Relaxed point defects in SrLa2TaS6Cl (P21)

Each is one defect in a periodic cell, named by the atoms that it adds and removes. Nearby atoms may have rearranged, and its site needn't be the most stable one. Unless it was free, the lattice is the bulk crystal's, which may come from another functional.

Ca in place of one La atom (CaCl6La11S36Sr6Ta6, charge +1), loosely relaxed in r2SCAN:
66
Lattice="-10.4423 0 0.0354 -5.1896 0 -9.2567 0 -17.6087 0" pbc="T T T"
Cl -13.646 -13.185 -8.458
Cl -13.377 -1.539 -8.456
Cl -13.535 -7.258 -8.398
Sr -12.642 -16.251 -8.199
S -10.167 -14.47 -8.204
S -10.092 -8.699 -8.207
Sr -12.687 -10.274 -8.143
Sr -12.617 -4.394 -8.122
S -9.768 -2.708 -8.09
S -6.449 -0.698 -7.755
S -6.956 -13.082 -7.607
S -6.999 -7.34 -7.576
S -5.107 -16.786 -7.25
Ca -7.774 -15.839 -7.154
La -7.615 -10.314 -7.107
La -7.629 -4.665 -7.05
S -4.84 -10.174 -6.725
S -4.882 -4.356 -6.747
S -10.369 -17.316 -6.123
Ta -10.532 -13.728 -6.095
S -10.517 -11.462 -6.12
Ta -10.401 -7.88 -6.112
S -10.397 -5.609 -6.102
La -4.739 -12.951 -5.977
Ta -10.279 -1.958 -6.001
La -4.715 -7.342 -5.923
La -4.635 -1.669 -5.779
S -12.565 -14.614 -5.475
S -12.405 -8.667 -5.382
S -12.301 -2.892 -5.429
S -8.826 -14.603 -4.833
S -8.768 -8.795 -4.798
S -8.549 -2.907 -4.815
S -6.942 -11.666 -4.399
S -6.88 -5.894 -4.361
S -6.837 0 -4.411
S -3.293 -17.448 -3.863
S -3.355 -11.523 -3.747
S -3.294 -5.712 -3.745
La -10.915 -16.145 -3.265
S -5.322 -14.393 -3.228
La -10.916 -10.292 -3.235
La -10.855 -4.445 -3.196
Ta -5.287 -16.651 -3.071
Ta -5.366 -10.771 -2.991
S -5.276 -8.511 -3.007
Ta -5.293 -4.949 -2.983
S -5.198 -2.683 -2.958
S -10.771 -1.405 -2.692
S -10.854 -13.112 -2.605
S -10.806 -7.255 -2.5
La -8.116 -13.281 -2.14
La -8.08 -7.398 -2.065
La -8.029 -1.514 -2.115
S -8.625 -16.1 -1.657
S -8.62 -10.213 -1.638
S -8.558 -4.354 -1.638
Sr -2.959 -13.165 -1.111
Sr -2.936 -7.345 -1.098
Sr -2.841 -1.331 -1.126
S -5.521 -17.505 -0.964
Cl -2.162 -15.964 -0.88
S -5.608 -11.695 -0.93
S -5.509 -5.775 -0.878
Cl -2.116 -10.19 -0.777
Cl -2.031 -4.246 -0.72

Ca in place of one La atom (CaCl6La11S36Sr6Ta6, atomic moments summing to 0.6 μB), loosely relaxed in r2SCAN:
66
Lattice="-10.4423 0 0.0354 -5.1896 0 -9.2567 0 -17.6087 0" pbc="T T T"
Cl -13.524 -13.149 -8.455
Cl -13.478 -7.234 -8.386
Cl -13.556 -1.406 -8.444
S -10.065 -14.591 -8.274
S -10.076 -8.712 -8.238
Sr -12.65 -16.149 -8.144
Sr -12.671 -10.289 -8.105
Sr -12.641 -4.335 -8.07
S -9.965 -2.679 -7.976
S -7.056 -1.296 -7.654
S -6.991 -13.099 -7.645
S -7.015 -7.246 -7.598
Ca -7.603 -16.049 -7.163
La -7.556 -10.328 -7.14
La -7.589 -4.454 -7.086
S -4.833 -16.174 -6.782
S -4.824 -10.179 -6.694
S -4.861 -4.287 -6.695
Ta -10.33 -13.759 -6.178
S -10.353 -11.491 -6.168
S -10.449 -17.291 -6.077
Ta -10.342 -7.876 -6.14
S -10.378 -5.603 -6.118
La -4.777 -13.247 -6.021
La -4.752 -7.348 -5.981
La -4.734 -1.458 -5.929
Ta -10.389 -1.925 -5.839
S -12.359 -14.516 -5.448
S -12.333 -8.687 -5.4
S -12.425 -2.873 -5.371
S -8.707 -14.656 -4.842
S -8.722 -8.795 -4.809
S -8.615 -2.952 -4.752
S -6.905 -17.592 -4.427
S -6.902 -11.723 -4.427
S -6.907 -5.861 -4.367
S -3.328 -17.418 -3.833
S -3.27 -11.644 -3.841
S -3.279 -5.762 -3.8
La -10.891 -16.097 -3.277
La -10.872 -10.317 -3.249
La -10.878 -4.507 -3.218
Ta -5.334 -16.676 -3.057
S -5.272 -14.412 -3.116
Ta -5.259 -10.815 -3.11
S -5.24 -8.545 -3.078
Ta -5.265 -4.934 -3.068
S -5.239 -2.667 -3.072
S -10.799 -1.387 -2.828
S -10.791 -13.136 -2.523
S -10.795 -7.276 -2.486
La -8.046 -13.266 -2.14
La -8.058 -7.4 -2.062
La -8.063 -1.523 -2.144
S -8.609 -16.088 -1.649
S -8.619 -10.197 -1.611
S -8.669 -4.308 -1.555
Sr -2.931 -1.407 -1.196
Sr -2.954 -13.237 -1.122
Sr -2.965 -7.334 -1.092
S -5.57 -17.564 -0.972
S -5.557 -11.655 -1.021
S -5.554 -5.722 -0.955
Cl -2.072 -16.092 -0.783
Cl -2.14 -10.199 -0.828
Cl -2.164 -4.266 -0.8

Ca in place of one La atom (CaCl6La11S36Sr6Ta6, charge +3), loosely relaxed in r2SCAN:
66
Lattice="-10.4423 0 0.0354 -5.1896 0 -9.2567 0 -17.6087 0" pbc="T T T"
Cl -13.577 -1.314 -8.538
Cl -13.416 -13.179 -8.36
Cl -13.597 -7.295 -8.44
S -10.152 -8.73 -8.264
S -10.135 -2.826 -8.334
Sr -12.695 -4.428 -8.156
Sr -12.626 -16.185 -8.022
Sr -12.786 -10.214 -8.002
S -7.363 -13.071 -7.692
S -6.923 -1.638 -7.706
S -7.041 -7.321 -7.608
Ca -7.412 -16.666 -7.193
La -7.586 -4.47 -7.185
La -7.684 -10.125 -7.075
S -8.822 -14.274 -6.833
S -4.823 -4.393 -6.753
S -4.782 -16.089 -6.676
S -4.933 -10.265 -6.377
S -10.328 -17.29 -6.263
Ta -10.366 -1.974 -6.252
Ta -10.407 -7.793 -6.202
S -10.422 -5.542 -6.213
S -10.422 -11.411 -6.056
La -4.791 -13.424 -5.95
La -4.757 -7.251 -5.981
La -4.732 -1.634 -6.027
S -12.354 -2.752 -5.48
S -12.257 -14.576 -5.375
S -12.408 -8.551 -5.437
Ta -10.362 -13.396 -4.991
S -8.781 -2.911 -4.885
S -8.801 -8.666 -4.803
S -7.056 -11.783 -4.539
S -6.922 -0.088 -4.451
S -6.927 -5.815 -4.432
S -8.642 -15.004 -4.059
S -3.149 -11.645 -4.007
S -3.291 -5.701 -3.82
S -3.341 -0.053 -3.829
Ta -5.195 -10.684 -3.594
La -11.166 -16.595 -3.36
La -10.94 -4.432 -3.289
Ta -5.304 -16.702 -3.193
S -5.244 -14.415 -3.153
La -10.968 -9.977 -3.249
S -5.213 -8.46 -3.221
Ta -5.3 -4.954 -3.07
S -5.258 -2.689 -3.074
S -10.693 -12.86 -2.734
S -10.833 -7.209 -2.454
S -10.797 -1.511 -2.429
La -7.988 -1.722 -2.173
La -8.066 -7.335 -2.093
S -8.837 -15.666 -2.04
La -7.849 -12.839 -2.018
S -8.636 -4.385 -1.665
S -8.718 -10.145 -1.525
Sr -3.022 -13.138 -1.405
S -5.453 -11.424 -1.394
S -5.719 -17.393 -1.069
Sr -3.005 -7.331 -1.099
Sr -3.056 -1.53 -1.093
S -5.598 -5.818 -0.986
Cl -2.175 -16.014 -0.837
Cl -2.076 -10.269 -0.769
Cl -2.154 -4.376 -0.84

Ca in place of one La atom (CaCl6La11S36Sr6Ta6, charge +2, atomic moments summing to 0.6 μB), loosely relaxed in r2SCAN:
66
Lattice="-10.4423 0 0.0354 -5.1896 0 -9.2567 0 -17.6087 0" pbc="T T T"
Cl -13.569 -1.338 -8.526
Cl -13.609 -7.292 -8.443
Cl -13.401 -13.156 -8.349
S -10.158 -8.723 -8.281
S -10.137 -2.832 -8.328
Sr -12.705 -4.428 -8.155
Sr -12.662 -16.167 -8.066
Sr -12.783 -10.222 -7.994
S -7.139 -12.954 -7.872
S -6.933 -1.636 -7.702
S -7.053 -7.309 -7.618
Ca -7.455 -16.663 -7.181
La -7.589 -4.468 -7.176
La -7.677 -10.176 -7.129
S -4.803 -16.115 -6.734
S -4.829 -4.381 -6.746
S -8.585 -14.232 -6.501
S -4.939 -10.208 -6.367
S -10.349 -17.304 -6.265
Ta -10.389 -7.797 -6.209
S -10.413 -5.543 -6.215
Ta -10.38 -1.974 -6.246
S -10.428 -11.415 -6.077
La -4.877 -13.429 -6.033
La -4.778 -7.259 -5.971
La -4.734 -1.61 -6.029
S -12.368 -2.766 -5.476
S -12.225 -14.61 -5.41
S -12.4 -8.527 -5.446
Ta -10.315 -13.433 -5.018
S -8.788 -2.899 -4.876
S -8.78 -8.679 -4.821
S -7.056 -11.793 -4.545
S -6.942 -5.812 -4.429
S -6.91 -0.086 -4.45
S -8.691 -15.07 -4.003
S -3.168 -11.658 -4.049
S -3.304 -5.689 -3.816
S -3.332 -0.037 -3.835
Ta -5.2 -10.698 -3.596
La -11.16 -16.529 -3.275
La -10.954 -10.017 -3.293
La -10.935 -4.428 -3.29
Ta -5.299 -16.709 -3.178
S -5.241 -14.429 -3.178
S -5.222 -8.468 -3.208
Ta -5.316 -4.948 -3.067
S -5.276 -2.685 -3.066
S -10.7 -12.878 -2.738
S -10.828 -7.205 -2.477
S -10.819 -1.505 -2.434
La -8.022 -1.671 -2.168
La -8.075 -7.353 -2.098
La -7.878 -12.911 -2.03
S -8.853 -15.751 -1.837
S -8.635 -4.36 -1.666
S -8.721 -10.156 -1.534
Sr -2.995 -13.111 -1.427
S -5.47 -11.459 -1.405
S -5.699 -17.41 -1.054
Sr -3.001 -7.315 -1.115
Sr -3.061 -1.529 -1.094
S -5.606 -5.813 -0.983
Cl -2.115 -10.194 -0.853
Cl -2.245 -16.021 -0.808
Cl -2.151 -4.367 -0.839

Ca in place of one La atom (CaCl12La23S72Sr12Ta12, charge -1), loosely relaxed in r2SCAN:
132
Lattice="-10.4423 11.7391 0.0354 -5.1896 -11.7391 -9.2567 -5.2527 -11.7391 9.2921" pbc="T T T"
Cl -13.553 -1.394 -8.438
Sr -12.686 -4.396 -8.129
S -7.007 -7.258 -7.593
La -7.552 -10.307 -7.102
S -4.82 -10.19 -6.71
S -15.275 -4.315 -6.679
Ta -10.36 -1.999 -6.154
S -10.382 -11.475 -6.134
Ta -10.357 -7.873 -6.137
S -10.388 -5.609 -6.141
La -4.736 -7.352 -5.989
La -15.179 -1.485 -5.945
S -12.362 -8.674 -5.412
S -12.364 -2.805 -5.423
S -12.309 3.091 -5.449
S -8.739 -14.674 -4.809
S -8.737 -8.801 -4.802
S -8.752 -2.931 -4.798
S -6.899 -11.739 -4.414
S -17.344 -5.867 -4.379
S -6.897 -5.863 -4.407
S -13.719 -11.606 -3.763
S -13.718 -5.74 -3.771
S -3.271 -5.744 -3.798
S -13.719 0.139 -3.77
La -10.877 1.458 -3.27
La -10.911 -16.161 -3.232
La -10.908 -10.284 -3.212
La -10.896 -4.414 -3.241
Ta -5.281 -10.803 -3.08
S -15.697 -8.543 -3.058
S -5.25 -8.538 -3.084
Ta -5.274 -4.938 -3.073
S -15.687 -2.672 -3.051
S -5.238 -2.677 -3.079
Ta -15.726 -10.809 -3.049
Ta -15.72 -4.937 -3.048
S -10.806 -13.121 -2.502
S -10.808 -7.249 -2.507
S -10.804 -1.377 -2.506
S -10.807 4.489 -2.497
La -8.075 -13.261 -2.115
La -18.517 -7.393 -2.08
La -8.077 -7.381 -2.109
La -8.067 -1.513 -2.112
La -8.072 4.34 -2.137
S -8.63 -16.068 -1.631
S -19.074 -10.195 -1.598
S -8.618 -10.195 -1.631
S -8.627 -4.327 -1.62
S -8.631 1.545 -1.62
Sr -2.951 -1.459 -1.097
Sr -13.389 -1.442 -1.066
Sr -13.395 4.409 -1.061
Sr -13.382 -13.165 -1.012
S -16.02 -11.648 -0.96
S -5.565 -11.64 -0.988
Sr -13.394 -7.345 -1.048
S -16.008 -5.773 -0.956
S -5.566 -5.776 -0.979
S -5.562 0.088 -0.971
Cl -12.559 -16.07 -0.758
Cl -12.552 -4.304 -0.77
Cl -2.102 -4.328 -0.789
Cl -12.546 1.548 -0.76
Cl -12.506 -10.196 -0.727
Cl -8.338 -13.134 0.811
Cl -18.797 -7.259 0.848
Cl -8.371 -7.262 0.829
Cl -8.34 -1.392 0.833
Cl -8.341 4.474 0.822
S -15.346 -14.582 1.041
S -15.336 -8.721 0.998
S -4.892 -8.713 1.018
S -15.326 -2.828 1.049
S -4.888 -2.842 1.021
S -4.881 3.029 1.025
Sr -7.484 -16.132 1.135
Sr -7.527 -10.256 1.148
Sr -7.512 -4.399 1.149
Sr -7.494 1.476 1.133
Sr -17.927 -10.259 1.167
S -12.285 -13.194 1.734
S -12.295 -7.181 1.677
S -12.262 -1.376 1.692
S -1.824 -1.386 1.669
S -12.268 4.477 1.705
La -2.376 -4.452 2.145
La -12.797 -16.158 2.192
Ca -12.818 -10.349 2.17
La -12.82 -4.445 2.175
La -12.816 1.414 2.175
S -10.064 -16.072 2.581
S -10.094 -10.209 2.598
S -10.09 -4.291 2.6
S -10.085 1.566 2.583
S -15.673 -11.481 3.143
S -5.203 -11.472 3.12
Ta -15.544 -7.888 3.096
Ta -5.172 -7.874 3.111
S -15.623 -5.615 3.145
S -5.198 -5.608 3.122
Ta -15.611 -1.998 3.145
Ta -5.167 -1.999 3.114
La -10.014 -13.182 3.284
La -10.068 -7.43 3.303
La -9.997 -1.485 3.315
La -9.986 4.389 3.309
S -7.167 -14.54 3.836
S -7.171 -8.669 3.843
S -7.168 -2.799 3.844
S -13.955 -8.821 4.461
S -13.989 -2.921 4.481
S -13.992 2.935 4.479
S -12.143 -11.742 4.91
S -12.165 -5.858 4.878
S -12.16 0.005 4.876
S -8.517 -11.615 5.504
S -8.532 -5.76 5.47
La -5.714 -10.293 6.014
La -16.143 -4.427 6.04
Ta -10.523 -10.813 6.225
S -10.507 -8.545 6.224
Ta -10.525 -4.941 6.198
S -10.496 -2.675 6.209
S -5.619 -7.253 6.752
S -16.06 -1.379 6.787
La -13.329 -1.522 7.174
S -13.887 -4.32 7.665
Sr -8.21 -7.328 8.194
S -10.819 -5.776 8.292
Cl -7.353 -10.196 8.51
